Relaxed structures from a DFT study of these cases:
- an O vacancy near the interface of amorphous HfO2 on amorphous InGaZn4O7
- an O vacancy with added 2 H near the interface of amorphous HfO2 on amorphous InGaZn4O7

They can include metastable forms and reference structures, such as a clean host or a free molecule. Learned potentials proposed many of the starting structures, and made any amorphous part.

A periodic cell (Ga11H2Hf40In11O156Zn44, charge +2), relaxed in r2SCAN:
264
Lattice="11 0 0 0 11 0 0 0 26.5684" pbc="T T T"
O 4.419 8.622 0.098
O 2.977 6.473 0.631
O 10.965 7.129 0.564
In 1.49 2.543 0.852
O 6.791 8.987 0.905
O 9.726 9.508 0.891
Zn 0.149 10.813 1.046
Zn 7.339 7.124 1.113
O 6.181 5.561 1.313
Zn 2.869 8.383 1.375
O 1.887 9.993 1.369
Zn 5.894 1.818 1.452
O 1.319 4.503 1.484
O 5.186 10.995 1.523
In 7.996 10.534 1.582
Zn 4.413 5.986 1.944
O 10.858 1.592 2.019
Zn 3.331 0.069 2.126
Zn 10.165 7.928 2.189
O 7.787 1.461 2.307
O 2.623 1.86 2.482
Zn 5.553 9.171 2.48
O 5.373 3.271 2.596
O 8.889 4.134 2.676
Zn 6.917 4.375 2.695
Ga 9.294 2.371 2.764
O 8.416 7.261 2.793
O 4.257 7.82 2.804
Zn 1.459 5.181 3.245
O 3.44 5.452 3.624
O 7.051 9.967 3.586
Zn 0.975 1.836 3.714
O 0.092 6.493 3.671
In 3.712 3.225 3.751
O 10.264 9.159 3.924
O 3.978 10.555 3.985
In 9.03 5.703 4.125
Zn 5.767 0.229 4.379
Zn 8.189 8.657 4.423
O 9.938 1.865 4.505
O 1.7 3.521 4.456
Ga 3.687 7.122 4.493
O 7.071 4.878 4.63
O 2.196 8.326 4.581
Zn 10.117 10.931 4.691
Ga 0.404 7.933 4.782
O 5 2.05 5.037
O 1.262 0.29 5.088
Ga 2.727 10.024 5.156
Zn 6.332 3.36 5.456
O 8.248 7.192 5.685
O 5.035 7.389 5.7
Zn 0.987 4.636 5.947
O 9.999 4.928 5.874
Zn 9.519 3.036 6.089
Zn 6.503 6.138 6.09
O 8.897 10.418 6.115
O 2.257 6.008 6.405
O 5.986 10.847 6.395
Ga 1.163 1.319 6.646
O 0.057 7.916 6.583
O 7.729 2.415 6.744
Zn 5.339 8.988 6.741
Zn 4.638 1.302 6.77
Ga 7.667 0.503 6.924
O 5.337 4.495 6.892
O 3.297 9.518 6.869
O 0.393 2.935 6.953
In 9.444 6.535 7.32
Zn 10.162 9.536 7.334
O 2.828 1.137 7.431
Zn 3.672 5.238 7.46
Zn 1.909 7.547 7.609
O 0.179 0.192 7.744
O 7.61 5.508 8.006
In 6.587 3.623 8.403
O 6.331 8.33 8.355
Ga 2.626 10.42 8.434
O 5.2 2.015 8.527
O 7.696 0.255 8.744
Zn 0.603 3.841 8.732
O 10.686 5.554 8.737
O 9.411 8.372 8.764
O 2.567 4.074 8.937
O 3.509 6.835 8.865
O 1.514 8.991 8.896
Zn 3.292 2.296 9.233
Zn 4.601 8.325 9.434
Zn 5.739 0.484 9.534
Ga 0.224 0.886 9.455
In 6.69 6.426 9.627
O 4.184 10.223 9.567
In 7.711 9.316 9.735
O 10.606 2.539 9.823
O 2.022 0.719 9.858
O 5.332 4.833 10.09
In 10.941 8.914 10.297
Zn 8.284 1.329 10.438
O 7.354 3.067 10.413
In 3.28 5.455 10.438
O 10.091 10.849 10.427
Ga 10.245 5.881 10.46
O 8.4 6.09 10.886
O 5.976 7.949 10.876
O 6.857 0.005 11.061
O 4.022 2.005 11.131
O 0.444 7.097 11.147
Zn 5.543 3.267 11.329
O 8.808 8.89 11.523
In 3.31 10.882 11.478
Zn 8.388 4.223 11.628
O 10.389 4.502 11.702
Zn 10.695 2.572 11.786
O 1.564 9.729 11.933
O 2.249 4.564 12.073
O 3.661 6.777 12.153
Zn 2.021 7.88 12.208
Zn 2.604 2.668 12.315
Zn 9.406 10.601 12.282
O 9.017 1.548 12.401
Zn 8.305 7.334 12.531
Ga 5.105 7.829 12.597
O 4.683 9.656 12.593
Zn 6.552 10.266 12.715
O 0.972 1.768 12.965
Zn 0.487 5.429 13.061
O 5.187 3.834 13.224
O 6.549 6.973 13.412
O 3.645 0.787 13.545
O 8.182 4.092 13.554
Zn 3.37 5.092 13.612
Zn 1.001 10.658 13.688
O 1.391 7.036 13.818
Zn 6.491 5.06 13.936
O 9.52 6.635 13.884
O 10.173 9.878 13.906
Ga 8.363 2.3 14.037
H 2.833 0.86 14.074
H 6.808 1.751 14.13
O 7.157 9.564 14.312
O 2.86 3.062 14.383
Zn 10.749 8.023 14.402
O 10.905 4.288 14.606
O 4.56 8.093 14.719
Zn 4.234 10.102 14.685
Hf 4.716 2.411 14.764
O 2.276 9.581 14.826
Hf 0.915 2.584 15.009
O 9.651 1.737 15.268
Hf 9.25 5.22 15.346
O 3.116 5.661 15.442
O 1.177 0.695 15.471
Hf 2.591 7.627 15.468
Hf 8.794 10.202 15.452
O 7.228 5.844 15.613
Hf 6.513 7.788 15.555
O 4.87 0.709 15.92
O 5.028 3.764 16.113
O 8.494 8.306 16.132
O 8.147 3.706 16.217
O 0.683 7.871 16.197
O 7.627 0.534 16.422
O 10.33 9.944 16.659
O 1.742 3.253 16.759
Hf 1.392 10.223 16.885
O 5.424 6.633 17.041
O 5.911 9.159 16.97
O 9.782 5.986 17.106
Hf 3.294 4.614 17.201
O 2.964 8.801 17.172
Hf 8.757 2.079 17.322
Hf 6.615 4.76 17.438
Hf 5.909 0.127 17.631
Hf 10.185 7.952 17.561
O 1.984 0.692 18.05
O 10.239 3.493 18.114
Hf 4.516 7.98 18.207
O 10.238 0.997 18.284
O 2.938 6.28 18.271
O 7.284 2.974 18.397
Hf 0.921 2.284 18.526
O 4.875 4.341 18.51
O 0.454 9.314 18.686
O 7.696 5.866 18.756
O 7.595 0.433 18.893
O 8.784 8.706 18.908
O 4.794 9.947 18.937
O 2.329 3.844 19.14
O 5.124 1.539 19.168
Hf 9.582 5.125 19.208
O 0.19 6.727 19.201
Hf 9.395 10.626 19.598
O 5.653 7.465 19.838
Hf 4.214 3.273 20.1
Hf 1.813 5.693 20.09
Hf 7.689 7.725 20.305
Hf 7.245 2.061 20.362
Hf 4.409 0.032 20.543
O 0.678 2.03 20.525
O 8.67 3.698 20.457
Hf 1.159 8.884 20.47
O 2.762 7.58 20.602
O 2.446 10.398 20.6
O 9.023 1.178 20.829
O 10.977 4.684 20.753
O 8.999 6.438 20.949
O 5.908 3.472 21.111
O 10.903 10.409 21.069
O 3.389 1.723 21.195
O 3.524 4.97 21.191
O 8.374 9.561 21.267
O 6.217 0.545 21.392
Hf 10.067 2.782 21.589
Hf 4.713 7.424 21.686
Hf 1.629 0.8 21.899
O 4.743 9.49 21.868
O 10.985 8.005 22.056
O 6.739 8.021 22.161
O 1.41 5.95 22.317
Hf 10.206 5.932 22.506
O 5.749 5.919 22.617
O 7.822 2.547 22.667
Hf 6.623 10.071 22.714
O 1.697 3.188 22.91
Hf 9.934 9.9 22.88
O 10.851 1.174 22.967
Hf 6.544 4.108 22.996
O 1.623 9.736 23.012
Hf 2.905 4.633 23.136
O 10.301 3.977 23.229
O 8.274 5.512 23.449
O 3.587 7.36 23.365
Hf 1.551 7.713 23.486
O 4.616 3.508 23.63
O 8.312 10.913 23.552
O 2.408 0.987 23.818
O 8.875 8.284 23.778
Hf 7.133 7.114 24.104
O 5.741 0.62 24.216
Hf 0.523 2.479 24.526
O 10.959 6.736 24.487
O 6.09 8.925 24.491
Hf 7.76 1.527 24.653
O 2.448 5.707 24.819
O 10.792 9.712 24.774
Hf 4.085 1.906 24.869
Zn 9.141 4.167 24.929
O 7.194 3.598 24.98
O 9.546 2.115 25.124
Hf 1.867 10.44 25.052
O 5.625 6.121 25.234
O 2.145 8.414 25.307
Hf 3.935 7.16 25.451
O 2.403 2.958 25.567
Hf 9.864 8.124 25.665
O 3.692 0.056 25.791
O 10.986 4.126 25.761
O 8.198 7.034 25.917
O 0.832 0.918 26.058
Hf 5.583 10.201 26.057
O 7.306 0.397 26.305
Zn 5.928 4.417 26.274
O 5.126 2.624 26.394
Hf 1.108 5.662 26.408

A periodic cell (Ga11H2Hf40In11O156Zn44, charge +2), relaxed in r2SCAN:
264
Lattice="11 0 0 0 11 0 0 0 26.5684" pbc="T T T"
O 4.388 8.623 0.109
O 10.957 7.122 0.548
O 2.963 6.467 0.629
In 1.487 2.52 0.851
O 6.764 8.972 0.918
O 9.721 9.492 0.889
Zn 0.16 10.787 1.048
Zn 7.324 7.116 1.106
O 6.178 5.55 1.319
Zn 5.9 1.818 1.441
Zn 2.855 8.367 1.402
O 1.308 4.483 1.475
O 1.86 9.962 1.492
O 5.195 10.998 1.498
In 7.987 10.517 1.571
Zn 4.413 5.993 1.948
O 10.864 1.572 2.022
Zn 3.343 0.065 2.1
Zn 10.176 7.919 2.177
O 7.788 1.443 2.306
O 2.633 1.848 2.471
Zn 5.523 9.178 2.506
O 5.393 3.256 2.602
O 8.907 4.114 2.66
Zn 6.93 4.366 2.694
Ga 9.299 2.348 2.762
O 8.43 7.235 2.777
O 4.239 7.803 2.833
Zn 1.472 5.167 3.231
O 3.449 5.428 3.619
O 0.12 6.51 3.643
O 7.073 9.951 3.584
Zn 0.983 1.798 3.711
In 3.723 3.205 3.743
O 10.25 9.164 3.946
O 4.053 10.541 3.933
In 9.061 5.68 4.105
Zn 5.833 0.243 4.387
O 1.704 3.496 4.435
Zn 8.185 8.604 4.377
O 9.928 1.84 4.513
Ga 3.678 7.083 4.536
O 7.114 4.841 4.635
O 2.219 8.34 4.662
Zn 10.067 10.917 4.738
Ga 0.419 7.946 4.766
O 5.021 2.03 5.03
O 1.296 0.295 5.099
Ga 2.786 10.059 5.109
Zn 6.343 3.339 5.461
O 8.267 7.175 5.666
O 5.064 7.391 5.699
Zn 1.022 4.603 5.93
O 10.034 4.916 5.851
Zn 9.534 3.029 6.092
Zn 6.523 6.128 6.075
O 8.937 10.414 6.243
O 2.334 5.978 6.312
O 6.094 10.868 6.409
O 0.064 7.857 6.566
Zn 4.655 1.238 6.748
Ga 1.157 1.323 6.656
Zn 5.432 9.006 6.698
O 7.778 2.404 6.807
O 3.509 9.741 6.792
O 5.369 4.51 6.863
Ga 7.722 0.514 7.047
O 0.393 2.943 6.957
In 9.462 6.5 7.294
Zn 10.272 9.494 7.348
O 2.83 1.238 7.439
Zn 3.7 5.21 7.478
Zn 1.915 7.41 7.563
O 0.15 0.215 7.75
O 7.633 5.535 7.992
O 6.399 8.323 8.326
In 6.602 3.638 8.385
Ga 2.742 10.473 8.378
O 5.23 2.03 8.458
Zn 0.585 3.848 8.748
O 10.733 5.594 8.73
O 1.666 8.975 8.663
O 7.676 0.231 8.931
O 2.543 4.136 8.875
O 3.521 6.796 8.865
O 9.594 8.336 8.85
Zn 3.29 2.364 9.123
Zn 4.603 8.318 9.372
Zn 5.724 0.511 9.523
Ga 0.206 0.866 9.478
O 4.25 10.227 9.544
In 6.655 6.364 9.623
In 7.86 9.21 9.608
O 1.995 0.578 9.818
O 10.647 2.525 9.846
O 5.329 4.758 10.084
In 0.363 9.009 10.232
O 7.485 3.295 10.321
Ga 10.272 6.027 10.43
O 10.166 10.688 10.445
Zn 8.131 1.488 10.545
In 3.323 5.389 10.466
O 5.878 7.847 10.816
O 8.439 6.333 10.87
O 3.826 2.157 10.986
O 0.472 7.199 11.166
O 6.353 0.951 11.314
Zn 5.598 3.01 11.337
In 3.401 0.011 11.465
Zn 8.402 4.411 11.606
O 10.384 4.604 11.645
O 8.078 9.335 11.715
Zn 10.691 2.672 11.791
O 1.7 9.723 11.91
O 2.196 4.568 12.082
O 3.68 6.714 12.218
Zn 2.099 7.883 12.277
Zn 9.467 10.676 12.254
O 9.025 1.611 12.351
Zn 2.577 2.645 12.367
Zn 6.503 10.417 12.428
Zn 8.247 7.502 12.519
Ga 5.106 7.835 12.547
O 4.705 9.635 12.497
O 0.913 1.761 12.975
Zn 0.526 5.424 13.047
O 5.165 3.818 13.19
O 3.816 0.916 13.399
O 8.149 4.157 13.505
O 6.539 7.086 13.455
Zn 3.386 5.073 13.614
Zn 1.084 10.795 13.675
O 9.486 6.711 13.799
O 1.373 7.05 13.834
Zn 6.419 5.085 13.901
O 10.196 9.91 13.853
Ga 8.304 2.35 13.979
H 6.783 1.833 14.164
O 6.963 10.037 14.335
O 2.802 3.125 14.388
Zn 10.745 8.057 14.376
Zn 4.08 10.232 14.491
O 10.844 4.274 14.575
Hf 4.642 2.32 14.672
O 4.524 8.195 14.74
O 2.212 9.645 14.827
H 6.455 10.689 14.858
Hf 0.929 2.605 15.004
O 9.532 1.657 15.208
Hf 9.199 5.284 15.258
O 3.102 5.708 15.44
Hf 2.596 7.671 15.458
Hf 8.888 10.307 15.457
O 1.033 0.742 15.569
O 7.159 5.844 15.584
Hf 6.416 7.782 15.613
O 4.936 0.671 15.894
O 8.416 8.393 15.932
O 4.974 3.748 16.075
O 8.155 3.732 16.157
O 0.664 7.931 16.177
O 7.633 0.49 16.515
O 10.29 9.954 16.736
O 1.73 3.27 16.771
Hf 1.373 10.239 16.908
O 9.726 6.024 17.027
O 5.369 6.632 17.036
O 5.907 9.137 17.049
Hf 3.289 4.608 17.156
O 2.942 8.811 17.168
Hf 8.756 2.12 17.252
Hf 6.567 4.706 17.374
Hf 10.205 7.926 17.571
Hf 5.878 0.109 17.675
O 1.961 0.699 18.09
O 10.223 3.515 18.055
Hf 4.455 7.968 18.241
O 10.177 1.022 18.298
O 7.239 2.899 18.321
O 2.925 6.273 18.281
Hf 0.889 2.295 18.523
O 4.852 4.33 18.493
O 7.655 5.805 18.692
O 0.493 9.266 18.697
O 8.772 8.676 18.876
O 7.494 0.324 18.989
O 4.708 9.948 18.963
O 0.138 6.668 19.128
O 5.105 1.539 19.194
O 2.293 3.846 19.155
Hf 9.532 5.111 19.166
Hf 9.338 10.62 19.586
O 5.634 7.454 19.842
Hf 4.187 3.294 20.092
Hf 1.783 5.694 20.066
Hf 7.197 2.031 20.331
Hf 7.66 7.737 20.296
O 8.629 3.66 20.388
O 0.613 2.059 20.523
Hf 1.161 8.929 20.51
Hf 4.38 0.05 20.569
O 2.741 7.592 20.583
O 2.418 10.446 20.626
O 8.968 1.157 20.835
O 10.913 4.698 20.752
O 8.944 6.421 20.919
O 5.893 3.47 21.101
O 10.857 10.423 21.056
O 3.356 1.758 21.184
O 3.507 4.99 21.186
O 8.345 9.54 21.257
O 6.173 0.565 21.442
Hf 9.983 2.778 21.592
Hf 4.689 7.413 21.689
Hf 1.591 0.86 21.886
O 4.717 9.483 21.872
O 10.95 7.988 22.036
O 6.709 8.011 22.163
O 1.386 5.941 22.302
Hf 10.178 5.924 22.468
O 5.719 5.911 22.635
O 7.839 2.569 22.661
Hf 6.59 10.06 22.724
O 1.677 3.174 22.91
Hf 9.907 9.9 22.871
O 10.823 1.175 22.979
Hf 6.517 4.1 22.983
O 1.568 9.713 22.977
Hf 2.881 4.629 23.127
O 10.276 3.974 23.226
O 8.249 5.511 23.431
O 3.555 7.352 23.359
Hf 1.515 7.692 23.48
O 8.286 10.919 23.536
O 4.589 3.498 23.623
O 2.425 0.966 23.781
O 8.838 8.295 23.78
Hf 7.106 7.106 24.103
O 5.714 0.614 24.235
Hf 0.482 2.492 24.53
O 10.929 6.732 24.473
O 6.055 8.915 24.495
Hf 7.741 1.522 24.654
O 2.422 5.705 24.811
O 10.767 9.709 24.763
Hf 4.064 1.898 24.87
Zn 9.107 4.181 24.916
O 7.164 3.593 24.97
Hf 1.839 10.439 24.998
O 9.518 2.118 25.139
O 5.599 6.127 25.248
O 2.126 8.425 25.29
Hf 3.908 7.168 25.451
O 2.369 2.949 25.556
Hf 9.844 8.115 25.653
O 3.651 0.049 25.8
O 10.95 4.133 25.755
O 8.184 7.017 25.911
O 0.819 0.898 26.047
Hf 5.554 10.198 26.064
O 7.3 0.379 26.295
Zn 5.905 4.417 26.272
O 5.099 2.626 26.396
Hf 1.092 5.648 26.407

A periodic cell (Ga11H2Hf40In11O156Zn44, charge +2), relaxed in r2SCAN:
264
Lattice="11 0 0 0 11 0 0 0 26.5684" pbc="T T T"
O 4.399 8.629 0.1
O 10.958 7.12 0.544
O 2.969 6.474 0.626
In 1.473 2.528 0.852
O 6.773 8.977 0.912
O 9.726 9.491 0.889
Zn 0.16 10.79 1.045
Zn 7.32 7.116 1.094
O 6.177 5.545 1.314
Zn 5.896 1.819 1.437
Zn 2.858 8.373 1.381
O 5.19 -0.001 1.492
O 1.309 4.492 1.478
O 1.867 9.969 1.473
In 7.991 10.522 1.562
Zn 4.407 5.981 1.934
O 10.854 1.573 2.026
Zn 3.343 0.07 2.102
Zn 10.165 7.908 2.173
O 7.78 1.442 2.301
O 2.623 1.847 2.474
Zn 5.528 9.19 2.489
O 5.379 3.251 2.607
O 8.891 4.11 2.668
Zn 6.915 4.364 2.699
Ga 9.288 2.346 2.767
O 8.42 7.225 2.776
O 4.253 7.806 2.808
Zn 1.464 5.166 3.239
O 3.442 5.431 3.618
O 7.068 9.954 3.591
Zn 0.974 1.788 3.711
In 3.712 3.2 3.749
O 0.1 6.498 3.654
O 4.04 10.533 3.941
O 10.232 9.155 3.96
In 9.046 5.67 4.113
Zn 5.817 0.233 4.405
O 1.691 3.488 4.438
Zn 8.163 8.581 4.361
O 9.907 1.832 4.517
Ga 3.695 7.1 4.494
O 7.094 4.84 4.643
O 2.21 8.32 4.638
Zn 10.035 10.91 4.739
Ga 0.408 7.935 4.771
O 5.009 2.026 5.047
O 1.284 0.283 5.092
Ga 2.767 10.043 5.108
Zn 6.333 3.335 5.473
O 8.257 7.166 5.673
O 5.056 7.379 5.687
Zn 0.987 4.576 5.934
O 10.004 4.893 5.864
Zn 9.511 3.003 6.105
Zn 6.509 6.117 6.096
O 8.929 10.447 6.276
O 2.284 5.932 6.359
O 6.061 10.861 6.43
O 0.06 7.856 6.574
Ga 1.164 1.302 6.654
Zn 5.397 8.996 6.691
Zn 4.659 1.266 6.786
O 7.75 2.395 6.835
O 3.453 9.676 6.798
O 5.358 4.479 6.889
O 0.372 2.907 6.964
Ga 7.685 0.507 7.08
In 9.449 6.485 7.3
Zn 10.243 9.484 7.343
O 2.834 1.21 7.442
Zn 3.674 5.162 7.472
Zn 1.904 7.396 7.573
O 0.223 0.148 7.767
O 7.619 5.513 8.014
O 6.373 8.287 8.297
In 6.587 3.613 8.419
Ga 2.711 10.447 8.377
O 5.213 2 8.534
Zn 0.59 3.837 8.746
O 10.726 5.581 8.735
O 1.692 8.922 8.742
O 3.532 6.754 8.842
O 9.561 8.32 8.839
O 2.55 4.077 8.918
O 7.638 0.212 8.961
Zn 3.276 2.302 9.202
Zn 4.578 8.295 9.34
Ga 0.216 0.852 9.479
O 4.229 10.199 9.545
Zn 5.705 0.48 9.614
In 6.635 6.343 9.646
In 7.802 9.177 9.593
O 2.012 0.593 9.829
O 10.648 2.51 9.833
O 5.326 4.728 10.121
In 0.291 8.964 10.222
O 7.46 3.239 10.366
Ga 10.238 5.997 10.431
O 10.169 10.687 10.438
In 3.327 5.395 10.457
Zn 8.1 1.429 10.605
O 5.851 7.861 10.796
O 8.412 6.298 10.887
O 3.843 2.055 11.099
O 0.417 7.179 11.197
O 6.355 0.855 11.42
Zn 5.609 2.974 11.371
In 3.367 10.92 11.468
Zn 8.383 4.389 11.629
O 10.37 4.58 11.642
O 8.097 9.288 11.663
Zn 10.664 2.647 11.777
O 1.644 9.71 11.921
O 2.193 4.591 12.071
O 3.656 6.728 12.19
Zn 9.44 10.633 12.235
Zn 2.513 2.694 12.322
Zn 2.07 7.875 12.286
O 9.034 1.576 12.386
Zn 8.225 7.51 12.544
Ga 5.092 7.831 12.537
O 4.712 9.648 12.547
Zn 6.571 10.352 12.606
O 0.903 1.782 12.967
Zn 0.496 5.439 13.028
O 5.199 3.772 13.206
O 6.497 6.981 13.392
O 8.181 4.144 13.532
O 3.629 0.775 13.553
Zn 3.348 5.088 13.611
Zn 0.988 10.664 13.681
O 9.445 6.73 13.849
O 1.372 7.029 13.844
O 10.145 9.866 13.842
Zn 6.449 5.062 13.899
Ga 8.36 2.35 14.024
H 2.812 0.86 14.076
H 6.851 1.79 14.206
O 7.087 9.587 14.314
O 2.826 3.072 14.366
Zn 10.752 8.032 14.405
O 10.878 4.344 14.576
Hf 4.687 2.415 14.749
O 4.518 8.114 14.736
Zn 4.242 10.105 14.652
O 2.247 9.572 14.816
Hf 0.856 2.606 15.003
O 9.678 1.823 15.248
Hf 9.216 5.283 15.305
O 1.181 0.713 15.442
O 3.102 5.664 15.437
Hf 8.738 10.186 15.407
Hf 2.581 7.628 15.497
Hf 6.467 7.81 15.529
O 7.183 5.862 15.581
O 4.874 0.717 15.91
O 5.001 3.77 16.1
O 8.46 8.313 16.124
O 8.147 3.753 16.2
O 0.666 7.876 16.205
O 7.646 0.542 16.414
O 10.313 9.952 16.591
O 1.705 3.269 16.746
Hf 1.365 10.241 16.861
O 5.396 6.645 17.035
O 5.894 9.167 16.973
O 9.758 6.01 17.089
Hf 3.273 4.614 17.188
O 2.933 8.822 17.188
Hf 8.755 2.113 17.286
Hf 6.592 4.776 17.412
Hf 10.147 7.979 17.536
Hf 5.904 0.135 17.618
O 1.958 0.709 18.032
O 10.224 3.512 18.107
O 2.91 6.286 18.246
Hf 4.5 7.998 18.202
O 10.217 1.011 18.257
O 7.264 2.97 18.36
Hf 0.902 2.297 18.517
O 4.857 4.348 18.499
O 7.673 5.87 18.739
O 0.385 9.362 18.67
O 7.569 0.421 18.892
O 8.75 8.719 18.891
O 4.781 9.963 18.928
O 2.311 3.851 19.133
O 5.114 1.55 19.164
Hf 9.559 5.141 19.191
O 0.181 6.768 19.202
Hf 9.382 10.634 19.571
O 5.635 7.473 19.829
Hf 4.199 3.282 20.087
Hf 1.799 5.707 20.071
Hf 7.223 2.059 20.331
Hf 7.668 7.737 20.293
O 8.645 3.702 20.431
Hf 1.126 8.88 20.433
Hf 4.386 0.039 20.531
O 0.651 2.04 20.517
O 2.746 7.593 20.577
O 2.421 10.395 20.568
O 10.954 4.699 20.739
O 9.002 1.18 20.811
O 8.978 6.447 20.934
O 5.894 3.472 21.101
O 10.887 10.413 21.057
O 3.359 1.729 21.172
O 3.52 4.996 21.169
O 8.36 9.563 21.257
O 6.194 0.552 21.386
Hf 10.032 2.786 21.577
Hf 4.694 7.426 21.672
Hf 1.604 0.795 21.87
O 4.717 9.495 21.858
O 10.966 8.015 22.04
O 6.715 8.028 22.151
O 1.398 5.965 22.299
Hf 10.196 5.935 22.483
O 5.731 5.921 22.617
O 7.825 2.554 22.655
Hf 6.594 10.078 22.706
O 1.7 3.226 22.922
Hf 9.903 9.901 22.856
O 10.839 1.183 22.953
Hf 6.536 4.108 22.979
O 1.623 9.744 22.988
Hf 2.913 4.665 23.121
O 10.29 3.981 23.214
O 3.565 7.348 23.349
O 8.259 5.514 23.432
Hf 1.53 7.724 23.467
O 8.29 10.916 23.538
O 4.607 3.513 23.624
O 2.39 1.006 23.791
O 8.852 8.286 23.767
Hf 7.114 7.114 24.089
O 5.723 0.619 24.211
Hf 0.519 2.488 24.509
O 10.946 6.738 24.466
O 6.06 8.919 24.483
Hf 7.752 1.529 24.644
O 10.78 9.703 24.745
O 2.44 5.708 24.819
Hf 4.067 1.914 24.861
Zn 9.13 4.169 24.91
O 7.183 3.6 24.966
Hf 1.849 10.449 25.006
O 9.538 2.115 25.11
O 5.609 6.13 25.237
O 2.137 8.43 25.288
Hf 3.918 7.172 25.443
O 2.389 2.949 25.577
Hf 9.854 8.117 25.644
O 10.972 4.126 25.749
O 3.667 0.055 25.777
O 8.187 7.032 25.904
Hf 5.564 10.204 26.047
O 0.821 0.901 26.053
O 7.303 0.384 26.287
Zn 5.918 4.419 26.259
O 5.117 2.625 26.385
Hf 1.101 5.65 26.402
